Relaxed surfaces of Hf5Ge3N (P63/mcm)

Miller indices refer to the conventional cell with roughly a = 7.9 Å, c = 5.6 Å. A slab's termination, or an adsorbate's site, needn't be the most stable one. Unless it was free, the lattice is the bulk crystal's, which may come from another functional.

A (0001) slab (24 Ge, 40 Hf and 8 N atoms), relaxed in r2SCAN:
72
Lattice="7.88 0 0 0 13.6486 0 0 0 26.1628" pbc="T T F"
Hf 3.899 2.196 7.512
Hf 3.899 11.452 7.512
N 3.924 6.824 7.939
Ge 5.554 3.998 8.549
Ge 5.554 9.651 8.549
Ge 4.805 0 8.708
Ge 1.574 2.731 8.676
Ge 1.574 10.918 8.676
Hf 3.005 5.3 8.994
Ge 0.725 6.824 8.957
Hf 5.646 6.824 8.996
Hf 3.005 8.348 8.994
Hf 2.004 0 9.139
Hf 6.944 1.642 9.169
Hf 6.944 12.006 9.169
Hf 7.801 4.482 10.058
Hf 7.801 9.167 10.058
N 0.048 0 10.193
Hf 3.979 2.264 10.273
Hf 3.979 11.385 10.273
N 3.945 6.824 10.464
Ge 2.337 4.076 11.588
Ge 7.118 6.824 11.575
Ge 2.337 9.572 11.588
Ge 3.194 0 11.684
Hf 6.016 0 11.736
Hf 0.951 1.622 11.699
Ge 6.304 2.757 11.709
Ge 6.304 10.891 11.709
Hf 0.951 12.027 11.699
Hf 4.849 5.229 11.765
Hf 2.075 6.824 11.786
Hf 4.849 8.419 11.765
N 0.021 0 12.985
Hf 3.91 2.266 13.102
Hf 0.03 4.559 13.061
Hf 0.03 9.09 13.061
Hf 3.91 11.383 13.102
N 3.919 6.824 13.177
Hf 1.865 0 14.377
Hf 6.971 1.595 14.398
Hf 5.804 6.824 14.427
Hf 6.971 12.054 14.398
Ge 5.516 4.067 14.454
Hf 2.989 5.203 14.464
Ge 0.746 6.824 14.479
Hf 2.989 8.446 14.464
Ge 5.516 9.582 14.454
Ge 4.702 0 14.588
Ge 1.603 2.748 14.575
Ge 1.603 10.901 14.575
N 7.875 0 15.699
Hf 7.841 4.56 15.89
Hf 7.841 9.088 15.89
N 3.892 6.824 15.97
Hf 4.019 2.343 16.105
Hf 4.019 11.306 16.105
Hf 4.876 5.182 16.994
Hf 1.936 6.824 17.024
Hf 4.876 8.467 16.994
Ge 3.215 0 17.205
Hf 6.174 0 17.167
Hf 0.935 1.524 17.169
Hf 0.935 12.125 17.169
Ge 2.366 4.093 17.487
Ge 7.015 6.824 17.455
Ge 2.366 9.555 17.487
Ge 6.266 2.827 17.614
Ge 6.266 10.822 17.614
N 0.016 0 18.224
Hf 0.041 4.628 18.65
Hf 0.041 9.021 18.65
